Relaxed structures: Pm-3m ZrIr3(110) on P-42m AgIn5Se8(001)

3 cells of ZrIr3(110) on 2 of AgIn5Se8(001), with [1-10] along [010]; the film is strained by +4.2% and −1.8% in the plane and +0.0% along its normal. The learned potential PET-MAD placed the film on the substrate, for up to three pairs of terminations. DFT then relaxed up to 6 Å on each side of the interface, with the rest of the substrate held and the rest of the film rigid, and the same atoms of each slab alone.

The interface (4 Ag, 20 In, 45 Ir, 32 Se and 15 Zr atoms), relaxed in r2SCAN+rVV10:
116
Lattice="0 5.8092 0 -11.6184 0 0 0 0 50.4" pbc="T T F"
Ag -0.003 0.003 7.573
Se -7.252 1.457 7.711
Se -4.375 4.37 7.706
Se -1.731 1.735 7.77
Se -9.887 4.085 7.769
In -5.807 2.91 9.212
In -8.605 0.021 9.268
In -11.617 2.909 9.315
In -3.013 5.795 9.265
Se -10.284 1.287 10.944
Se -1.339 4.527 10.943
Se -4.516 1.35 10.965
Se -7.105 4.465 10.967
In -8.714 2.905 12.277
In -2.905 2.905 12.277
Se -7.115 1.306 13.584
Se -1.306 1.306 13.584
Se -10.313 4.504 13.584
Se -4.504 4.504 13.584
In -8.714 0 15.265
In -2.905 0 15.265
In -5.809 2.905 15.265
In 0 2.905 15.265
Se -10.017 1.601 16.78
Se -4.208 1.601 16.78
Se -7.41 4.208 16.78
Se -1.601 4.208 16.78
Ag -5.809 0 18.143
Ag 0 0 18.143
Se -7.41 1.601 19.507
Se -1.601 1.601 19.507
Se -10.017 4.208 19.507
Se -4.208 4.208 19.507
In -8.714 0 21.022
In -2.905 0 21.022
In -5.809 2.905 21.022
In 0 2.905 21.022
Se -10.313 1.306 22.703
Se -4.504 1.306 22.703
Se -7.115 4.504 22.703
Se -1.306 4.504 22.703
In -8.714 2.905 24.01
In -2.905 2.905 24.01
Se -6.994 1.326 25.111
Se -4.553 4.457 25.278
Se -10.283 4.289 25.493
Se -1.372 1.424 25.722
In -8.401 5.505 26.72
In -6.435 3.229 26.822
In -3.278 0.18 26.927
In -0.337 1.796 28.284
Se -5.013 1.582 28.367
Se -9.199 1.74 28.351
Ag -6.957 4.776 28.95
Se -2.854 4.522 29.173
Se -10.896 4.655 29.221
Ir -1.149 0.306 30.44
Ir -5.022 3.14 30.437
Ir -8.958 0.371 30.453
Ir -5.064 0.387 30.516
Ir -8.951 3.139 30.467
Ir -1.133 3.166 30.451
Ir -3.071 1.741 31.739
Ir -6.976 1.752 31.747
Ir -10.879 1.739 31.779
Zr -6.986 4.635 31.797
Zr -10.829 4.652 31.905
Zr -3.141 4.661 31.87
Ir -8.894 0.294 33.199
Ir -5.06 0.281 33.21
Ir -1.177 0.285 33.208
Ir -8.9 3.197 33.201
Ir -5.054 3.2 33.19
Ir -1.18 3.207 33.209
Zr -10.845 1.743 34.564
Zr -6.979 1.748 34.578
Zr -3.118 1.743 34.558
Ir -3.117 4.648 34.593
Ir -10.853 4.651 34.609
Ir -6.979 4.65 34.578
Ir -8.918 0.293 35.975
Ir -5.045 0.293 35.975
Ir -1.172 0.293 35.975
Ir -8.918 3.198 35.975
Ir -5.045 3.198 35.975
Ir -1.172 3.198 35.975
Ir -10.854 1.745 37.368
Ir -6.981 1.745 37.368
Ir -3.109 1.745 37.368
Zr -10.854 4.65 37.368
Zr -6.981 4.65 37.368
Zr -3.109 4.65 37.368
Ir -8.917 0.279 38.763
Ir -5.045 0.279 38.763
Ir -1.172 0.279 38.763
Ir -8.918 3.209 38.764
Ir -5.045 3.209 38.764
Ir -1.172 3.209 38.764
Zr -10.854 1.745 40.123
Zr -6.981 1.745 40.123
Zr -3.109 1.745 40.123
Ir -10.853 4.648 40.184
Ir -6.981 4.648 40.184
Ir -3.108 4.648 40.184
Ir -8.917 0.273 41.597
Ir -5.044 0.273 41.597
Ir -1.172 0.273 41.597
Ir -8.918 3.209 41.595
Ir -5.045 3.209 41.595
Ir -1.172 3.209 41.595
Ir -10.854 1.738 42.769
Ir -6.981 1.738 42.769
Ir -3.108 1.738 42.769
Zr -10.852 4.649 42.834
Zr -6.979 4.649 42.834
Zr -3.107 4.649 42.834

The strained slab of Pm-3m ZrIr3(110) alone (45 Ir and 15 Zr atoms), relaxed in r2SCAN+rVV10:
60
Lattice="0 5.8092 0 -11.6184 0 0 0 0 25.6" pbc="T T F"
Ir -8.921 0.321 6.662
Ir -5.048 0.321 6.662
Ir -1.175 0.322 6.662
Ir -8.921 3.166 6.662
Ir -5.048 3.166 6.662
Ir -1.175 3.166 6.661
Ir -10.857 1.744 7.878
Ir -6.984 1.744 7.878
Ir -3.112 1.744 7.878
Zr -10.857 4.648 7.88
Zr -6.984 4.648 7.88
Zr -3.111 4.648 7.88
Ir -8.921 0.272 9.306
Ir -5.048 0.272 9.306
Ir -1.175 0.273 9.306
Ir -8.921 3.214 9.306
Ir -5.048 3.214 9.306
Ir -1.175 3.214 9.306
Zr -10.857 1.743 10.688
Zr -6.984 1.743 10.688
Zr -3.111 1.743 10.688
Ir -10.857 4.647 10.684
Ir -6.985 4.647 10.684
Ir -3.112 4.648 10.684
Ir -8.921 0.29 12.075
Ir -5.048 0.29 12.075
Ir -1.175 0.29 12.075
Ir -8.921 3.195 12.075
Ir -5.048 3.195 12.075
Ir -1.175 3.195 12.075
Ir -10.857 1.743 13.469
Ir -6.984 1.743 13.469
Ir -3.112 1.743 13.469
Zr -10.857 4.647 13.469
Zr -6.984 4.647 13.469
Zr -3.112 4.647 13.469
Ir -8.92 0.277 14.863
Ir -5.048 0.277 14.863
Ir -1.175 0.277 14.863
Ir -8.921 3.206 14.864
Ir -5.048 3.206 14.864
Ir -1.175 3.206 14.864
Zr -10.857 1.742 16.223
Zr -6.984 1.742 16.223
Zr -3.112 1.742 16.223
Ir -10.857 4.645 16.284
Ir -6.984 4.645 16.284
Ir -3.111 4.645 16.284
Ir -8.92 0.271 17.698
Ir -5.047 0.271 17.698
Ir -1.175 0.271 17.698
Ir -8.921 3.207 17.695
Ir -5.048 3.207 17.695
Ir -1.175 3.207 17.695
Ir -10.857 1.736 18.869
Ir -6.984 1.736 18.869
Ir -3.111 1.736 18.869
Zr -10.855 4.646 18.934
Zr -6.983 4.646 18.934
Zr -3.11 4.646 18.934

The interface (4 Ag, 20 In, 45 Ir, 32 Se and 15 Zr atoms), relaxed in r2SCAN+rVV10:
116
Lattice="0 5.8092 0 -11.6184 0 0 0 0 50.4" pbc="T T F"
Ag -0.003 0.003 7.553
Se -7.252 1.457 7.691
Se -9.887 4.085 7.749
Se -4.375 4.37 7.686
Se -1.731 1.735 7.75
In -8.605 0.021 9.248
In -5.807 2.91 9.192
In -3.013 5.795 9.245
In -11.617 2.909 9.295
Se -10.284 1.287 10.924
Se -4.516 1.35 10.945
Se -7.105 4.465 10.947
Se -1.339 4.527 10.923
In -8.714 2.905 12.257
In -2.905 2.905 12.257
Se -7.115 1.306 13.564
Se -1.306 1.306 13.564
Se -10.313 4.504 13.564
Se -4.504 4.504 13.564
In -8.714 0 15.245
In -2.905 0 15.245
In -5.809 2.905 15.245
In 0 2.905 15.245
Se -10.017 1.601 16.76
Se -4.208 1.601 16.76
Se -7.41 4.208 16.76
Se -1.601 4.208 16.76
Ag -5.809 0 18.123
Ag 0 0 18.123
Se -7.41 1.601 19.487
Se -1.601 1.601 19.487
Se -10.017 4.208 19.487
Se -4.208 4.208 19.487
In -8.714 0 21.002
In -2.905 0 21.002
In -5.809 2.905 21.002
In 0 2.905 21.002
Se -10.313 1.306 22.683
Se -4.504 1.306 22.683
Se -7.115 4.504 22.683
Se -1.306 4.504 22.683
In -8.714 2.905 23.99
In -2.905 2.905 23.99
Se -1.184 1.37 25.129
Se -4.431 4.582 25.242
Se -9.84 4.697 25.536
Se -7.434 1.278 25.614
In -0.187 3.373 26.482
In -5.64 2.719 26.557
In -2.264 5.289 26.741
Se -4.043 1.118 27.948
Se -10.424 1.92 28.293
In -10.143 5.029 28.804
Ag -6.408 0.448 28.917
Se -6.386 3.585 29.253
Se -2.359 3.838 29.408
Zr -0.436 1.933 30.534
Zr -8.4 1.968 30.535
Ir -8.193 4.886 30.54
Zr -4.312 1.924 30.57
Ir -4.365 4.839 30.589
Ir -0.52 4.902 30.607
Ir -10.174 0.486 31.894
Ir -6.298 0.532 31.855
Ir -2.44 0.501 31.892
Ir -6.311 3.377 31.907
Ir -2.427 3.387 31.943
Ir -10.186 3.473 31.881
Ir -8.24 1.983 33.249
Ir -4.367 1.967 33.283
Ir -0.498 1.968 33.264
Zr -8.233 4.896 33.329
Zr -4.378 4.873 33.316
Zr -0.494 4.889 33.361
Ir -10.167 0.525 34.681
Ir -6.305 0.518 34.677
Ir -2.434 0.518 34.69
Ir -10.172 3.416 34.67
Ir -6.307 3.42 34.669
Ir -2.435 3.421 34.687
Zr -8.24 1.962 36.075
Zr -4.367 1.962 36.075
Zr -0.494 1.962 36.075
Ir -8.24 4.867 36.075
Ir -4.367 4.867 36.075
Ir -0.494 4.867 36.075
Ir -10.177 0.51 37.469
Ir -6.304 0.51 37.469
Ir -2.431 0.51 37.469
Ir -10.177 3.415 37.469
Ir -6.304 3.415 37.469
Ir -2.431 3.415 37.469
Ir -8.238 1.962 38.853
Ir -4.365 1.962 38.853
Ir -0.492 1.962 38.853
Zr -8.242 4.869 38.856
Zr -4.369 4.869 38.856
Zr -0.496 4.869 38.856
Ir -10.177 0.537 40.238
Ir -6.304 0.537 40.238
Ir -2.432 0.537 40.238
Ir -10.175 3.387 40.238
Ir -6.303 3.387 40.238
Ir -2.43 3.387 40.238
Zr -8.24 1.965 41.691
Zr -4.368 1.965 41.691
Zr -0.495 1.965 41.691
Ir -8.236 4.868 41.651
Ir -4.363 4.868 41.651
Ir -0.491 4.868 41.651
Ir -10.173 0.442 42.877
Ir -6.301 0.442 42.877
Ir -2.428 0.442 42.877
Ir -10.176 3.489 42.876
Ir -6.303 3.489 42.876
Ir -2.43 3.489 42.876

The strained slab of Pm-3m ZrIr3(110) alone (45 Ir and 15 Zr atoms), relaxed in r2SCAN+rVV10:
60
Lattice="0 5.8092 0 -11.6184 0 0 0 0 25.6" pbc="T T F"
Zr -8.212 1.941 6.669
Zr -4.339 1.939 6.669
Zr -0.466 1.939 6.669
Ir -8.212 4.844 6.736
Ir -4.339 4.844 6.736
Ir -0.466 4.844 6.736
Ir -10.148 0.49 7.896
Ir -6.276 0.49 7.896
Ir -2.403 0.49 7.896
Ir -10.149 3.388 7.896
Ir -6.275 3.387 7.897
Ir -2.403 3.387 7.896
Ir -8.212 1.939 9.308
Ir -4.339 1.939 9.308
Ir -0.466 1.939 9.308
Zr -8.212 4.844 9.384
Zr -4.339 4.844 9.384
Zr -0.466 4.844 9.384
Ir -10.148 0.497 10.746
Ir -6.276 0.497 10.746
Ir -2.403 0.497 10.746
Ir -10.148 3.382 10.746
Ir -6.276 3.382 10.746
Ir -2.403 3.382 10.746
Zr -8.212 1.94 12.133
Zr -4.339 1.94 12.133
Zr -0.466 1.94 12.133
Ir -8.212 4.845 12.133
Ir -4.339 4.845 12.133
Ir -0.466 4.845 12.133
Ir -10.148 0.488 13.527
Ir -6.276 0.488 13.527
Ir -2.403 0.488 13.527
Ir -10.148 3.392 13.527
Ir -6.276 3.392 13.527
Ir -2.403 3.392 13.527
Ir -8.21 1.94 14.911
Ir -4.337 1.94 14.911
Ir -0.464 1.94 14.911
Zr -8.214 4.846 14.914
Zr -4.341 4.846 14.914
Zr -0.468 4.846 14.914
Ir -10.149 0.515 16.296
Ir -6.276 0.515 16.296
Ir -2.403 0.515 16.296
Ir -10.147 3.364 16.296
Ir -6.274 3.364 16.296
Ir -2.402 3.364 16.296
Zr -8.212 1.943 17.749
Zr -4.339 1.943 17.749
Zr -0.467 1.943 17.749
Ir -8.208 4.846 17.708
Ir -4.335 4.846 17.708
Ir -0.462 4.846 17.708
Ir -10.145 0.42 18.934
Ir -6.272 0.42 18.934
Ir -2.4 0.42 18.934
Ir -10.148 3.467 18.934
Ir -6.275 3.467 18.934
Ir -2.402 3.467 18.934
